Relaxed structures from a DFT study of Ni on Cu's site at the top of the slip by 1/2[1-10] on (110) in Cu (Fm-3m)

They can include metastable forms and reference structures, such as a clean host or a free molecule. Learned potentials proposed many of the starting structures, and made any amorphous part.

A guest at one site (Cu135Ni), relaxed in r2SCAN with the slip held:
136
Lattice="5.0568 -7.1514 0 5.0568 7.1514 0 0 -1.7878 21.5596" pbc="T T T"
Cu 3.792 -5.364 0.716
Cu 6.321 -5.364 0.716
Cu 1.264 -1.788 0.716
Cu 3.793 -1.788 0.715
Cu 6.321 -1.788 0.715
Cu 8.849 -1.788 0.716
Cu 3.793 1.788 0.715
Cu 6.321 1.788 0.715
Cu 5.057 -7.151 1.981
Cu 2.528 -3.576 1.982
Cu 5.057 -3.576 1.981
Cu 7.585 -3.576 1.982
Cu 2.528 0 1.982
Cu 5.057 0 1.98
Cu 7.586 0 1.982
Cu 5.057 3.576 1.98
Cu 3.793 -5.364 3.248
Cu 6.32 -5.364 3.248
Cu 1.264 -1.787 3.248
Cu 3.793 -1.788 3.246
Cu 6.321 -1.788 3.246
Cu 8.85 -1.787 3.248
Cu 3.793 1.788 3.246
Cu 6.321 1.788 3.246
Cu 5.057 -7.151 4.513
Cu 2.528 -3.575 4.508
Cu 5.057 -3.576 4.509
Cu 7.585 -3.575 4.508
Cu 2.528 0 4.508
Cu 5.057 0 4.506
Cu 7.586 0 4.508
Cu 5.057 3.576 4.508
Cu 3.793 -5.364 5.78
Cu 6.321 -5.364 5.78
Cu 1.264 -1.787 5.781
Cu 3.792 -1.787 5.776
Cu 6.322 -1.787 5.776
Cu 8.85 -1.787 5.781
Cu 3.792 1.787 5.776
Cu 6.322 1.787 5.776
Cu 5.057 -7.151 7.038
Cu 2.529 -3.576 7.026
Cu 5.057 -3.573 7.024
Cu 7.585 -3.576 7.026
Cu 2.527 0 7.024
Cu 5.057 0 7.022
Cu 7.586 0 7.024
Cu 5.057 3.574 7.023
Cu 3.803 -5.369 8.343
Cu 6.311 -5.369 8.343
Cu 1.254 -1.782 8.343
Cu 3.788 -1.783 8.334
Cu 6.325 -1.783 8.334
Cu 8.859 -1.782 8.343
Cu 3.788 1.783 8.332
Cu 6.325 1.783 8.332
Ni 5.057 -7.152 9.491
Cu 2.528 -3.576 9.484
Cu 5.057 -3.564 9.484
Cu 7.585 -3.576 9.484
Cu 2.509 0 9.488
Cu 5.057 0 9.485
Cu 7.605 0 9.488
Cu 5.057 3.565 9.483
Cu 5.057 -5.361 10.953
Cu 2.529 -1.788 10.973
Cu 5.057 -1.784 10.978
Cu 7.585 -1.788 10.973
Cu 2.529 1.789 10.973
Cu 5.057 1.785 10.977
Cu 7.584 1.789 10.973
Cu 5.057 5.359 10.954
Cu 3.793 -3.574 12.127
Cu 6.321 -3.574 12.127
Cu 1.258 0 12.111
Cu 3.79 0 12.13
Cu 6.323 0 12.13
Cu 8.855 0 12.111
Cu 3.792 3.574 12.127
Cu 6.321 3.574 12.127
Cu 5.057 -5.363 13.425
Cu 2.528 -1.786 13.437
Cu 5.057 -1.787 13.441
Cu 7.586 -1.786 13.437
Cu 2.527 1.786 13.437
Cu 5.057 1.787 13.44
Cu 7.586 1.786 13.437
Cu 5.057 5.363 13.425
Cu 3.793 -3.577 14.683
Cu 6.321 -3.577 14.683
Cu 1.262 0 14.677
Cu 3.792 0 14.685
Cu 6.321 0 14.685
Cu 8.851 0 14.677
Cu 3.793 3.577 14.682
Cu 6.321 3.577 14.682
Cu 5.057 -5.365 15.949
Cu 5.057 5.365 15.949
Cu 2.528 -1.788 15.953
Cu 5.057 -1.789 15.954
Cu 7.585 -1.788 15.953
Cu 2.528 1.788 15.953
Cu 5.057 1.789 15.954
Cu 7.585 1.788 15.953
Cu 3.793 -3.576 17.214
Cu 6.321 -3.576 17.214
Cu 1.265 0 17.212
Cu 3.793 0 17.214
Cu 6.321 0 17.214
Cu 8.849 0 17.212
Cu 3.793 3.576 17.214
Cu 6.321 3.576 17.214
Cu 5.057 -5.364 18.478
Cu 2.529 -1.788 18.481
Cu 5.057 -1.788 18.481
Cu 7.585 -1.788 18.481
Cu 2.529 1.788 18.481
Cu 5.057 1.788 18.48
Cu 7.585 1.788 18.481
Cu 5.057 5.364 18.478
Cu 3.793 -3.577 19.745
Cu 6.321 -3.577 19.745
Cu 1.264 0 19.745
Cu 3.792 0 19.745
Cu 6.321 0 19.745
Cu 8.85 0 19.745
Cu 3.793 3.576 19.745
Cu 6.321 3.576 19.745
Cu 5.057 -5.364 21.01
Cu 2.528 -1.788 21.011
Cu 5.057 -1.788 21.01
Cu 7.585 -1.788 21.011
Cu 2.529 1.788 21.011
Cu 5.057 1.788 21.01
Cu 7.585 1.788 21.011
Cu 5.057 5.364 21.01

A guest at one site (Cu135Ni), relaxed in r2SCAN with the slip held:
136
Lattice="5.0568 -7.1514 0 5.0568 7.1514 0 0 -1.7878 21.5596" pbc="T T T"
Cu 3.793 -5.364 0.717
Cu 6.321 -5.364 0.717
Cu 1.264 -1.788 0.716
Cu 3.792 -1.788 0.716
Cu 6.321 -1.788 0.716
Cu 8.85 -1.788 0.716
Cu 3.792 1.788 0.717
Cu 6.321 1.788 0.716
Cu 5.057 -7.151 1.981
Cu 2.528 -3.576 1.98
Cu 5.057 -3.576 1.982
Cu 7.585 -3.576 1.982
Cu 2.528 0 1.981
Cu 5.057 0 1.981
Cu 7.585 0 1.981
Cu 5.057 3.576 1.98
Cu 3.793 -5.364 3.247
Cu 1.264 -1.787 3.247
Cu 3.792 -1.788 3.246
Cu 6.321 -1.789 3.247
Cu 8.849 -1.788 3.246
Cu 3.792 1.788 3.247
Cu 6.321 1.788 3.246
Cu 6.321 -5.364 3.251
Cu 5.057 -7.151 4.509
Cu 2.529 -3.576 4.506
Cu 5.057 -3.576 4.509
Cu 7.585 -3.576 4.509
Cu 2.528 0.001 4.509
Cu 5.056 0 4.506
Cu 7.586 0 4.506
Cu 5.056 3.576 4.506
Cu 3.792 -5.364 5.776
Cu 6.321 -5.363 5.789
Cu 1.264 -1.788 5.777
Cu 3.793 -1.788 5.778
Cu 6.321 -1.787 5.777
Cu 8.849 -1.788 5.778
Cu 3.793 1.788 5.776
Cu 6.321 1.788 5.776
Cu 5.062 -7.145 7.025
Cu 2.531 -3.578 7.021
Cu 5.062 -3.582 7.025
Cu 7.58 -3.582 7.025
Cu 2.523 0.006 7.025
Cu 5.055 0.002 7.022
Cu 7.587 0.002 7.022
Cu 5.055 3.574 7.021
Cu 3.807 -5.364 8.332
Ni 6.321 -5.364 8.316
Cu 1.264 -1.792 8.329
Cu 3.793 -1.788 8.332
Cu 6.321 -1.783 8.329
Cu 8.849 -1.788 8.332
Cu 3.778 1.788 8.332
Cu 6.321 1.788 8.331
Cu 5.069 -7.145 9.477
Cu 2.532 -3.577 9.485
Cu 5.069 -3.582 9.477
Cu 7.573 -3.582 9.477
Cu 2.516 0.006 9.477
Cu 5.053 0.002 9.485
Cu 7.589 0.002 9.485
Cu 5.053 3.574 9.485
Cu 5.062 -5.364 10.968
Cu 2.531 -1.786 10.969
Cu 5.054 -1.79 10.969
Cu 7.588 -1.79 10.969
Cu 2.523 1.788 10.968
Cu 5.056 1.788 10.975
Cu 7.586 1.788 10.975
Cu 5.054 5.366 10.969
Cu 3.793 -3.577 12.129
Cu 6.321 -3.575 12.126
Cu 1.264 -0.001 12.127
Cu 3.793 0.001 12.129
Cu 6.321 -0.002 12.127
Cu 8.849 0.001 12.129
Cu 3.792 3.575 12.129
Cu 6.321 3.578 12.127
Cu 5.058 -5.364 13.436
Cu 2.528 -1.786 13.437
Cu 5.057 -1.789 13.437
Cu 7.585 -1.789 13.437
Cu 2.528 1.788 13.436
Cu 5.057 1.788 13.438
Cu 7.585 1.788 13.438
Cu 5.057 5.365 13.437
Cu 3.792 -3.576 14.685
Cu 6.321 -3.576 14.685
Cu 1.264 0 14.685
Cu 3.793 0 14.685
Cu 6.321 0 14.684
Cu 8.849 0 14.685
Cu 3.793 3.576 14.685
Cu 6.321 3.576 14.684
Cu 5.056 -5.364 15.954
Cu 2.529 -1.788 15.954
Cu 5.057 -1.788 15.954
Cu 7.585 -1.788 15.954
Cu 2.529 1.788 15.954
Cu 5.057 1.788 15.954
Cu 7.585 1.788 15.954
Cu 5.057 5.363 15.954
Cu 3.793 -3.575 17.216
Cu 6.321 -3.576 17.215
Cu 1.264 0.001 17.214
Cu 3.792 0 17.216
Cu 6.321 0 17.215
Cu 8.849 0 17.216
Cu 3.793 3.576 17.216
Cu 6.321 3.576 17.215
Cu 5.057 -5.364 18.481
Cu 2.528 -1.787 18.481
Cu 5.057 -1.788 18.481
Cu 7.585 -1.788 18.481
Cu 2.528 1.788 18.481
Cu 5.057 1.788 18.48
Cu 7.585 1.788 18.48
Cu 5.057 5.364 18.481
Cu 3.792 -3.576 19.746
Cu 6.321 -3.576 19.747
Cu 1.264 0 19.746
Cu 3.793 0 19.747
Cu 6.321 0 19.746
Cu 8.849 0 19.747
Cu 3.793 3.576 19.746
Cu 6.321 3.576 19.746
Cu 5.057 -5.363 21.011
Cu 2.528 -1.788 21.011
Cu 5.057 -1.788 21.011
Cu 7.585 -1.788 21.011
Cu 2.529 1.788 21.011
Cu 5.057 1.788 21.01
Cu 7.585 1.788 21.01
Cu 5.057 5.363 21.011

A guest at one site (Cu135Ni), relaxed in r2SCAN with the slip held:
136
Lattice="5.0568 -7.1514 0 5.0568 7.1514 0 0 -1.7878 21.5596" pbc="T T T"
Cu 3.793 -5.364 0.717
Cu 6.321 -5.364 0.717
Cu 1.264 -1.787 0.717
Cu 3.793 -1.788 0.716
Cu 6.321 -1.788 0.716
Cu 8.85 -1.787 0.717
Cu 3.793 1.788 0.716
Cu 6.321 1.788 0.716
Cu 5.057 -7.151 1.983
Cu 2.528 -3.576 1.981
Cu 5.057 -3.577 1.982
Cu 7.585 -3.576 1.981
Cu 2.528 0 1.981
Cu 5.057 0 1.98
Cu 7.585 0 1.981
Cu 5.057 3.577 1.981
Cu 3.793 -5.364 3.248
Cu 6.321 -5.364 3.248
Cu 1.264 -1.787 3.248
Cu 3.792 -1.788 3.246
Cu 6.321 -1.788 3.246
Cu 8.849 -1.787 3.248
Cu 3.792 1.788 3.245
Cu 6.321 1.788 3.245
Cu 5.057 -7.151 4.516
Cu 2.528 -3.576 4.509
Cu 5.057 -3.576 4.507
Cu 7.585 -3.576 4.509
Cu 2.529 0 4.505
Cu 5.057 0 4.506
Cu 7.584 0 4.505
Cu 5.057 3.576 4.507
Cu 3.799 -5.372 5.779
Cu 6.315 -5.372 5.779
Cu 1.258 -1.779 5.78
Cu 3.791 -1.786 5.775
Cu 6.323 -1.786 5.775
Cu 8.856 -1.779 5.78
Cu 3.791 1.786 5.774
Cu 6.323 1.786 5.774
Ni 5.057 -7.152 7.02
Cu 2.528 -3.576 7.018
Cu 5.057 -3.574 7.019
Cu 7.585 -3.576 7.018
Cu 2.516 0 7.02
Cu 5.057 0 7.02
Cu 7.598 0 7.02
Cu 5.057 3.574 7.018
Cu 3.798 -5.372 8.319
Cu 6.316 -5.372 8.319
Cu 1.259 -1.78 8.32
Cu 3.791 -1.787 8.329
Cu 6.322 -1.787 8.329
Cu 8.854 -1.78 8.32
Cu 3.791 1.788 8.329
Cu 6.322 1.788 8.329
Cu 5.057 -7.152 9.471
Cu 2.528 -3.576 9.48
Cu 5.057 -3.578 9.482
Cu 7.585 -3.576 9.48
Cu 2.53 0 9.485
Cu 5.057 0 9.484
Cu 7.583 0 9.485
Cu 5.057 3.578 9.481
Cu 5.057 -5.368 10.97
Cu 2.528 -1.789 10.974
Cu 5.057 -1.79 10.974
Cu 7.585 -1.789 10.974
Cu 2.528 1.789 10.974
Cu 5.057 1.79 10.974
Cu 7.585 1.789 10.974
Cu 5.057 5.367 10.97
Cu 3.794 -3.578 12.129
Cu 6.32 -3.578 12.129
Cu 1.263 0 12.13
Cu 3.792 0 12.128
Cu 6.321 0 12.128
Cu 8.85 0 12.13
Cu 3.793 3.578 12.129
Cu 6.32 3.578 12.129
Cu 5.057 -5.364 13.44
Cu 2.529 -1.788 13.439
Cu 5.057 -1.788 13.439
Cu 7.585 -1.788 13.439
Cu 2.529 1.788 13.439
Cu 5.057 1.788 13.439
Cu 7.585 1.788 13.439
Cu 5.057 5.364 13.439
Cu 3.793 -3.576 14.686
Cu 6.321 -3.576 14.686
Cu 1.265 0 14.686
Cu 3.793 0 14.685
Cu 6.321 0 14.685
Cu 8.849 0 14.686
Cu 3.792 3.576 14.685
Cu 6.321 3.576 14.685
Cu 5.057 -5.364 15.955
Cu 2.528 -1.788 15.956
Cu 5.057 -1.788 15.955
Cu 7.585 -1.788 15.956
Cu 2.528 1.788 15.956
Cu 5.057 1.788 15.955
Cu 7.585 1.788 15.956
Cu 5.057 5.364 15.954
Cu 3.793 -3.576 17.216
Cu 6.321 -3.576 17.216
Cu 1.264 0 17.217
Cu 3.793 0 17.215
Cu 6.321 0 17.215
Cu 8.85 0 17.217
Cu 3.793 3.576 17.216
Cu 6.321 3.576 17.216
Cu 5.057 -5.364 18.482
Cu 2.529 -1.788 18.482
Cu 5.057 -1.788 18.482
Cu 7.585 -1.788 18.482
Cu 2.529 1.788 18.482
Cu 5.057 1.788 18.481
Cu 7.585 1.788 18.482
Cu 5.057 5.364 18.482
Cu 3.792 -3.576 19.747
Cu 6.321 -3.576 19.747
Cu 1.264 0 19.747
Cu 3.793 0 19.746
Cu 6.321 0 19.746
Cu 8.849 0 19.747
Cu 3.793 3.576 19.747
Cu 6.321 3.576 19.747
Cu 5.057 -5.364 21.011
Cu 2.528 -1.788 21.012
Cu 5.057 -1.788 21.011
Cu 7.586 -1.788 21.012
Cu 2.529 1.788 21.012
Cu 5.057 1.788 21.011
Cu 7.585 1.788 21.012
Cu 5.057 5.364 21.011

A guest at one site (Cu135Ni), relaxed in r2SCAN with the slip held:
136
Lattice="5.0568 -7.1514 0 5.0568 7.1514 0 0 -1.7878 21.5596" pbc="T T T"
Cu 3.804 -5.363 0.714
Ni 6.321 -5.364 0.715
Cu 1.264 -1.789 0.714
Cu 3.793 -1.788 0.715
Cu 6.321 -1.787 0.715
Cu 8.849 -1.788 0.715
Cu 3.781 1.788 0.714
Cu 6.321 1.788 0.714
Cu 5.063 -7.143 1.972
Cu 2.53 -3.577 1.978
Cu 5.063 -3.584 1.971
Cu 7.579 -3.584 1.971
Cu 2.523 0.008 1.972
Cu 5.055 0.001 1.978
Cu 7.587 0.001 1.978
Cu 5.055 3.575 1.978
Cu 3.792 -5.363 3.242
Cu 6.321 -5.364 3.23
Cu 1.264 -1.787 3.24
Cu 3.793 -1.788 3.239
Cu 6.321 -1.789 3.241
Cu 8.849 -1.788 3.239
Cu 3.793 1.788 3.242
Cu 6.321 1.788 3.242
Cu 5.057 -7.151 4.5
Cu 2.529 -3.575 4.503
Cu 5.057 -3.577 4.5
Cu 7.585 -3.577 4.5
Cu 2.528 0.001 4.5
Cu 5.056 0 4.503
Cu 7.586 0 4.503
Cu 5.056 3.576 4.503
Cu 3.793 -5.364 5.771
Cu 6.321 -5.363 5.767
Cu 1.264 -1.787 5.77
Cu 3.793 -1.788 5.771
Cu 6.321 -1.789 5.77
Cu 8.849 -1.788 5.771
Cu 3.793 1.788 5.771
Cu 6.321 1.788 5.771
Cu 5.057 -7.151 7.017
Cu 2.528 -3.575 7.018
Cu 5.057 -3.576 7.016
Cu 7.585 -3.576 7.016
Cu 2.528 0 7.017
Cu 5.057 0 7.018
Cu 7.585 0 7.018
Cu 5.057 3.576 7.018
Cu 3.793 -5.364 8.326
Cu 6.321 -5.364 8.327
Cu 1.264 -1.787 8.327
Cu 3.793 -1.788 8.326
Cu 6.321 -1.788 8.327
Cu 8.849 -1.788 8.326
Cu 3.792 1.788 8.326
Cu 6.321 1.788 8.328
Cu 5.056 -7.151 9.483
Cu 2.529 -3.575 9.484
Cu 5.056 -3.576 9.483
Cu 7.585 -3.576 9.483
Cu 2.529 0 9.483
Cu 5.057 0 9.484
Cu 7.585 0 9.484
Cu 5.057 3.576 9.484
Cu 5.058 -5.364 10.976
Cu 2.528 -1.787 10.975
Cu 5.057 -1.788 10.975
Cu 7.585 -1.788 10.975
Cu 2.527 1.788 10.976
Cu 5.056 1.788 10.974
Cu 7.586 1.788 10.974
Cu 5.057 5.364 10.975
Cu 3.792 -3.576 12.132
Cu 6.321 -3.576 12.133
Cu 1.264 0 12.133
Cu 3.793 0 12.132
Cu 6.321 0 12.132
Cu 8.849 0 12.132
Cu 3.793 3.576 12.132
Cu 6.321 3.576 12.132
Cu 5.057 -5.363 13.442
Cu 2.528 -1.788 13.442
Cu 5.057 -1.788 13.441
Cu 7.585 -1.788 13.441
Cu 2.529 1.788 13.442
Cu 5.057 1.788 13.441
Cu 7.585 1.788 13.441
Cu 5.057 5.363 13.442
Cu 3.792 -3.576 14.689
Cu 6.321 -3.576 14.689
Cu 1.264 0 14.689
Cu 3.792 0 14.689
Cu 6.321 0 14.688
Cu 8.85 0 14.689
Cu 3.793 3.576 14.689
Cu 6.321 3.576 14.688
Cu 5.057 -5.364 15.959
Cu 2.528 -1.788 15.959
Cu 5.057 -1.788 15.957
Cu 7.585 -1.788 15.957
Cu 2.528 1.788 15.959
Cu 5.057 1.788 15.957
Cu 7.585 1.788 15.957
Cu 5.057 5.364 15.959
Cu 3.792 -3.576 17.219
Cu 6.321 -3.576 17.22
Cu 1.264 0 17.222
Cu 3.792 0 17.219
Cu 6.321 0 17.218
Cu 8.849 0 17.219
Cu 3.793 3.576 17.219
Cu 6.321 3.576 17.219
Cu 5.057 -5.364 18.486
Cu 2.529 -1.787 18.486
Cu 5.056 -1.788 18.483
Cu 7.585 -1.788 18.483
Cu 2.528 1.787 18.486
Cu 5.056 1.788 18.483
Cu 7.585 1.788 18.483
Cu 5.057 5.364 18.486
Cu 6.321 -3.576 19.749
Cu 3.794 0 19.747
Cu 6.321 0 19.748
Cu 8.848 0 19.747
Cu 6.321 3.577 19.749
Cu 3.793 -3.576 19.751
Cu 1.264 0 19.76
Cu 3.792 3.575 19.751
Cu 5.063 -5.372 21.017
Cu 2.522 -1.779 21.017
Cu 5.055 -1.787 21.011
Cu 7.587 -1.787 21.011
Cu 2.522 1.779 21.017
Cu 5.055 1.787 21.011
Cu 7.587 1.787 21.011
Cu 5.063 5.372 21.017

A guest at one site (Cu135Ni), relaxed in r2SCAN with the slip held:
136
Lattice="5.0568 -7.1514 0 5.0568 7.1514 0 0 -1.7878 21.5596" pbc="T T T"
Cu 3.799 -5.355 0.708
Cu 6.315 -5.355 0.708
Cu 1.266 -1.789 0.713
Cu 3.799 -1.796 0.707
Cu 6.315 -1.796 0.707
Cu 8.848 -1.789 0.713
Cu 3.791 1.789 0.714
Cu 6.323 1.789 0.714
Cu 5.057 -7.151 1.975
Cu 2.528 -3.575 1.977
Cu 5.057 -3.576 1.965
Cu 7.586 -3.575 1.977
Cu 2.528 0 1.974
Cu 5.057 -0.001 1.976
Cu 7.585 0 1.974
Cu 5.057 3.576 1.977
Cu 3.793 -5.363 3.24
Cu 6.321 -5.363 3.24
Cu 1.265 -1.787 3.242
Cu 3.793 -1.789 3.239
Cu 6.321 -1.789 3.239
Cu 8.849 -1.787 3.242
Cu 3.792 1.787 3.242
Cu 6.321 1.787 3.242
Cu 5.057 -7.151 4.501
Cu 2.528 -3.576 4.502
Cu 5.057 -3.576 4.499
Cu 7.585 -3.576 4.502
Cu 2.529 0 4.502
Cu 5.057 -0.001 4.502
Cu 7.585 0 4.502
Cu 5.057 3.576 4.502
Cu 3.793 -5.363 5.77
Cu 6.321 -5.363 5.77
Cu 1.264 -1.788 5.772
Cu 3.793 -1.788 5.77
Cu 6.321 -1.788 5.77
Cu 8.85 -1.788 5.772
Cu 3.793 1.788 5.772
Cu 6.321 1.788 5.772
Cu 5.057 -7.151 7.018
Cu 2.529 -3.576 7.017
Cu 5.057 -3.576 7.018
Cu 7.585 -3.576 7.017
Cu 2.528 0 7.018
Cu 5.057 0 7.018
Cu 7.585 0 7.018
Cu 5.057 3.576 7.018
Cu 3.793 -5.364 8.327
Cu 6.321 -5.364 8.327
Cu 1.264 -1.788 8.328
Cu 3.793 -1.788 8.328
Cu 6.321 -1.788 8.328
Cu 8.849 -1.788 8.328
Cu 3.793 1.788 8.328
Cu 6.321 1.788 8.328
Cu 5.057 -7.151 9.484
Cu 2.528 -3.576 9.484
Cu 5.057 -3.576 9.484
Cu 7.585 -3.576 9.484
Cu 2.529 0 9.484
Cu 5.057 0 9.485
Cu 7.585 0 9.484
Cu 5.057 3.576 9.484
Cu 5.057 -5.363 10.976
Cu 2.528 -1.788 10.976
Cu 5.057 -1.788 10.976
Cu 7.586 -1.788 10.976
Cu 2.529 1.788 10.976
Cu 5.057 1.788 10.976
Cu 7.585 1.788 10.976
Cu 5.057 5.364 10.975
Cu 3.793 -3.576 12.133
Cu 6.321 -3.576 12.133
Cu 1.264 0 12.132
Cu 3.793 0 12.132
Cu 6.321 0 12.132
Cu 8.849 0 12.132
Cu 3.793 3.576 12.132
Cu 6.321 3.576 12.132
Cu 5.057 -5.364 13.442
Cu 2.528 -1.788 13.443
Cu 5.057 -1.788 13.442
Cu 7.585 -1.788 13.443
Cu 2.528 1.788 13.443
Cu 5.057 1.788 13.442
Cu 7.586 1.788 13.443
Cu 5.057 5.364 13.442
Cu 3.793 -3.576 14.69
Cu 6.321 -3.576 14.69
Cu 1.264 0 14.69
Cu 3.793 0 14.689
Cu 6.321 0 14.689
Cu 8.85 0 14.69
Cu 3.793 3.576 14.688
Cu 6.321 3.576 14.688
Cu 5.057 -5.364 15.961
Cu 2.528 -1.788 15.958
Cu 5.057 -1.789 15.959
Cu 7.585 -1.788 15.958
Cu 2.528 1.788 15.958
Cu 5.057 1.788 15.958
Cu 7.585 1.788 15.958
Cu 5.057 5.364 15.959
Cu 3.793 -3.577 17.221
Cu 6.321 -3.577 17.221
Cu 1.264 0.001 17.221
Cu 3.792 -0.001 17.218
Cu 6.321 -0.001 17.218
Cu 8.849 0.001 17.221
Cu 3.792 3.576 17.218
Cu 6.321 3.576 17.218
Cu 5.057 -5.363 18.495
Cu 2.528 -1.788 18.486
Cu 5.057 -1.788 18.485
Cu 7.585 -1.788 18.486
Cu 2.529 1.788 18.483
Cu 5.057 1.788 18.483
Cu 7.584 1.788 18.483
Cu 5.057 5.365 18.485
Cu 3.791 0.001 19.747
Cu 6.323 0.001 19.747
Cu 3.791 3.575 19.746
Cu 6.323 3.575 19.746
Cu 3.799 -3.584 19.753
Cu 6.315 -3.584 19.753
Cu 1.258 0.009 19.753
Cu 8.856 0.009 19.753
Ni 5.057 -5.364 21.01
Cu 2.528 -1.788 21.01
Cu 5.057 -1.787 21.01
Cu 7.585 -1.788 21.01
Cu 2.517 1.788 21.01
Cu 5.057 1.788 21.01
Cu 7.597 1.788 21.01
Cu 5.057 5.362 21.01
